Orthorhombic Tl2SCl6 from first principles

Tl2SCl6 was built from K2SCl6 (C2/m; itself a constructed crystal) by replacing K by Tl.

Our DFT code relaxed the cell in r2SCAN, with our DFT code's soft PAW datasets, plane waves to 500 eV, Gaussian smearing of 0.02 eV. A copy was also relaxed with the hybrid HSE06 (our DFT code) and PBEsol (our DFT code).

Computing times, on virtual CPUs of a shared AMD EPYC server
Method | k-points | One run
r2SCAN (our DFT code) | 4×4×4 | 30 s on 1 CPU
r2SCAN (VASP) | 4×4×4 | not given
PBEsol (our DFT code) | 4×4×4 | 15 s on 1 CPU
r2SCAN+rVV10 (VASP) | 4×4×4 | not given
HLE17 (VASP) | 4×4×4 | not given
HSE06 (our DFT code) | 4×4×4 | 51 s on 2 CPUs
HISS (our DFT code) | 3×3×3 | 56 s on 1 CPU
One run is the wall time to compute the 9-atom cell from scratch, at fixed geometry with those k-points, plus any analysis of its bands, orbitals and charges, which differs between methods. Semilocal runs correct the energies, forces and stresses of HISS (our DFT code) for a coarse k-mesh, and a single run's time leaves them out.

To within 0.02 Å, the relaxed crystal has the higher symmetry Fm-3m. In a test of crystals so near a higher symmetry, about one in twenty had stopped over 1 meV per atom short of its minimum. Spin-orbit coupling is left out of the properties listed below, though the crystal holds Tl. The formation energy's elemental references include the S8 molecule.

The crystal is orthorhombic (Immm). Its primitive cell in extended XYZ format, in Å:
9
Lattice="6.0019 -3.4648 0.015 6.0019 3.4648 0.015 -4.0122 0 5.6475" pbc="T T T"
S 0 0 0
Cl 1.9 0 1.35
Cl 6.091 0 4.328
Cl 2.944 -1.817 4.319
Cl 5.047 1.817 1.359
Cl 5.047 -1.817 1.359
Cl 2.944 1.817 4.319
Tl -0.007 0 4.244
Tl 7.999 0 1.434

S has 6 Cl at 2.33 Å.

Property | Method and value
Band gap (eV) | r2SCAN gives 2.24, HSE06 gives 2.98, PBEsol gives 1.94
Formation energy (eV/atom) | r2SCAN gives −0.697, HSE06 gives −0.532, PBEsol gives −0.627
Volume per atom (Å³) | r2SCAN gives 26.14, HSE06 gives 27.51, PBEsol gives 24.80
Bulk modulus (GPa) | PBEsol gives 20
Harmonic-mean electron mass (m_e) | PBEsol gives 0.512
Harmonic-mean hole mass (m_e) | PBEsol gives 1.15

In r2SCAN the gap is indirect; the valence edge is mainly Cl p; the conduction edge is mainly S p and Cl p.

At 0 K, r2SCAN finds no imaginary vibration at the zone centre.